Relaxed surfaces of Tb2W2Ge2C (C2/m)

Miller indices refer to the conventional cell with roughly a = 11.1 Å, b = 3.8 Å, c = 7.3 Å, beta = 125.0°. A slab's termination, or an adsorbate's site, needn't be the most stable one. Unless it was free, the lattice is the bulk crystal's, which may come from another functional.

A (001) slab (2 C, 4 Ge, 4 Tb and 4 W atoms), relaxed in RPBE:
14
Lattice="3.9054 0 0 -1.9527 5.5815 0 0 0 25.5134" pbc="T T F"
Ge 1.953 2.809 7.578
Tb 0 5.18 7.997
W 0 2.014 9.263
C 0 0.008 9.695
W 1.953 3.621 10.221
Tb 1.953 0.4 11.476
Ge 0 2.914 11.807
Ge 0 1.102 13.706
Tb 1.953 3.615 14.037
W 1.953 0.394 15.293
C 0 4.008 15.818
W 0 2.002 16.25
Tb 1.953 4.417 17.516
Ge 1.953 1.207 17.936

A (001) slab with H added as an adsorbate (4 C, 8 Ge, 1 H, 8 Tb and 8 W atoms), relaxed in RPBE with the first 18 atoms held:
29
Lattice="1.9527 5.5815 0 -7.8109 0 0 0 0 25.5134" pbc="T T F"
Ge -5.858 2.809 6.328
Ge -1.953 2.809 6.328
Tb -3.905 5.18 6.747
Tb 0 5.18 6.747
W -3.905 2.014 8.013
W 0 2.014 8.013
C -3.905 0.008 8.445
C 0 0.008 8.445
W -5.858 3.621 8.971
W -1.953 3.621 8.971
Tb -5.858 0.4 10.226
Tb -1.953 0.4 10.226
Ge -3.905 2.914 10.557
Ge 0 2.914 10.557
Ge -3.905 1.102 12.456
Ge 0 1.102 12.456
Tb -5.858 3.615 12.787
Tb -1.953 3.615 12.787
W -5.882 0.383 14.036
W -1.931 0.412 14.037
C 0.013 4.037 14.421
C -3.925 4.002 14.557
W -3.943 1.999 15.003
W 0.027 2.077 15.069
Tb -1.927 4.32 16.222
Tb -5.89 4.39 16.251
Ge -2.019 1.153 16.64
Ge -5.794 1.103 16.68
H 0.021 3.021 16.687

A (001) slab with H added as an adsorbate (4 C, 8 Ge, 1 H, 8 Tb and 8 W atoms), relaxed in RPBE with the first 18 atoms held:
29
Lattice="1.9527 5.5815 0 -7.8109 0 0 0 0 25.5134" pbc="T T F"
Ge -5.858 2.809 6.328
Ge -1.953 2.809 6.328
Tb -3.905 5.18 6.747
Tb 0 5.18 6.747
W -3.905 2.014 8.013
W 0 2.014 8.013
C -3.905 0.008 8.445
C 0 0.008 8.445
W -5.858 3.621 8.971
W -1.953 3.621 8.971
Tb -5.858 0.4 10.226
Tb -1.953 0.4 10.226
Ge -3.905 2.914 10.557
Ge 0 2.914 10.557
Ge -3.905 1.102 12.456
Ge 0 1.102 12.456
Tb -5.858 3.615 12.787
Tb -1.953 3.615 12.787
W -1.96 0.382 14.044
W -5.85 0.409 14.059
C -3.886 4.022 14.578
C -0.021 3.998 14.575
W -3.852 2.006 15.006
W -0.057 1.99 15.003
Tb -5.855 4.456 16.234
Tb -1.953 4.43 16.253
Ge -5.86 1.393 16.564
Ge -1.956 1.179 16.718
H -3.909 5.443 17.451

A (001) slab with N added as an adsorbate (4 C, 8 Ge, 1 N, 8 Tb and 8 W atoms), relaxed in RPBE with the first 18 atoms held:
29
Lattice="1.9527 5.5815 0 -7.8109 0 0 0 0 25.5134" pbc="T T F"
Ge -5.858 2.809 6.328
Ge -1.953 2.809 6.328
Tb -3.905 5.18 6.747
Tb 0 5.18 6.747
W -3.905 2.014 8.013
W 0 2.014 8.013
C -3.905 0.008 8.445
C 0 0.008 8.445
W -5.858 3.621 8.971
W -1.953 3.621 8.971
Tb -5.858 0.4 10.226
Tb -1.953 0.4 10.226
Ge -3.905 2.914 10.557
Ge 0 2.914 10.557
Ge -3.905 1.102 12.456
Ge 0 1.102 12.456
Tb -5.858 3.615 12.787
Tb -1.953 3.615 12.787
W -5.861 0.41 14.116
W -1.952 0.448 14.101
C 0.006 4.055 14.324
C -3.922 4.038 14.572
W -3.943 2.043 15.033
W 0.04 2.089 14.993
Tb -1.842 4.176 16.279
Tb -5.949 4.337 16.303
Ge -5.637 1.131 16.806
Ge -2.209 1.109 16.751
N 0.091 2.774 16.759

A (001) slab with N added as an adsorbate (4 C, 8 Ge, 1 N, 8 Tb and 8 W atoms), relaxed in RPBE with the first 18 atoms held:
29
Lattice="1.9527 5.5815 0 -7.8109 0 0 0 0 25.5134" pbc="T T F"
Ge -5.858 2.809 6.328
Ge -1.953 2.809 6.328
Tb -3.905 5.18 6.747
Tb 0 5.18 6.747
W -3.905 2.014 8.013
W 0 2.014 8.013
C -3.905 0.008 8.445
C 0 0.008 8.445
W -5.858 3.621 8.971
W -1.953 3.621 8.971
Tb -5.858 0.4 10.226
Tb -1.953 0.4 10.226
Ge -3.905 2.914 10.557
Ge 0 2.914 10.557
Ge -3.905 1.102 12.456
Ge 0 1.102 12.456
Tb -5.858 3.615 12.787
Tb -1.953 3.615 12.787
W -5.86 0.383 14.043
W -1.95 0.428 14.033
C -3.912 4.004 14.513
C 0.005 4.028 14.512
W -3.934 2.019 14.97
W 0.029 2.02 14.961
Tb -6.016 4.506 16.466
Tb -1.787 4.537 16.476
Ge -1.957 1.4 16.636
Ge -5.856 1.22 16.669
N 0.009 5.291 17.514
